Relaxed structures from a DFT study of the aqueous cleavage of the Ge-Ge bond of GeH3-GeH3 (a cluster model of germanium) by OH⁻; 3 further explicit waters

They can include metastable forms and fragments. Learned potentials proposed many of the starting structures.

The reactants' complex (2 Ge, 13 H and 4 O atoms, charge -1, singlet), relaxed in B3LYP-D4 in a continuum of water:
19
pbc="F F F"
Ge 2.152 0.011 -1.568
Ge 1.239 1.659 -0.031
O 0.482 -2.097 1.428
O -2.165 1.448 1.992
O -1.812 -0.933 0.984
O -1.772 -0.677 -1.615
H 2.107 0.536 -3.018
H 3.621 -0.303 -1.214
H 1.355 -1.31 -1.514
H 2.088 2.947 -0.077
H 1.246 1.128 1.415
H -0.209 2.027 -0.411
H 0.951 -2.03 0.583
H -1.617 2.017 1.433
H -2.035 0.515 1.605
H -0.417 -1.652 1.256
H -2.537 -1.525 1.23
H -1.79 -0.79 -0.603
H -0.888 -0.974 -1.878

The products' complex (2 Ge, 13 H and 4 O atoms, charge -1, singlet), relaxed in B3LYP-D4 in a continuum of water:
19
pbc="F F F"
Ge 1.305 1.344 0.835
Ge 0.87 -1.279 -2.434
O -0.284 0.562 0.887
O -1.972 1.118 -1.023
O -0.346 -2.02 1.252
O -1.776 1.162 2.951
H 2.421 0.313 1.141
H 1.559 1.954 -0.567
H 1.374 2.478 1.892
H 0.405 0.126 -2.852
H -0.333 -2.086 -1.916
H 1.475 -1.999 -3.654
H -0.298 -1.019 1.09
H -1.293 0.906 -0.299
H 1.93 -1.164 -1.328
H -1.572 0.777 -1.836
H -0.259 -2.411 0.371
H -1.185 0.93 2.16
H -2.021 0.307 3.333

An intermediate (2 Ge, 13 H and 4 O atoms, charge -1, singlet), relaxed in B3LYP-D4 in a continuum of water:
19
pbc="F F F"
Ge -2.658 0.664 1.1
Ge 1.793 0.032 1.747
O -1.12 0.362 0.161
O 1.839 -0.546 -2.015
O -0.607 -1.755 -1.471
O 0.108 1.749 -1.933
H -3.735 0.74 0.012
H -2.497 1.989 1.863
H -2.874 -0.519 2.058
H 2.279 -1.194 2.654
H 2.88 -0.254 0.593
H 2.708 1.113 2.491
H -0.882 -1.036 -0.846
H 2.245 -0.448 -1.133
H -0.313 0.299 0.753
H 1.023 -1.072 -1.841
H -0.556 -2.554 -0.925
H -0.425 1.372 -1.198
H 0.79 1.059 -2.072
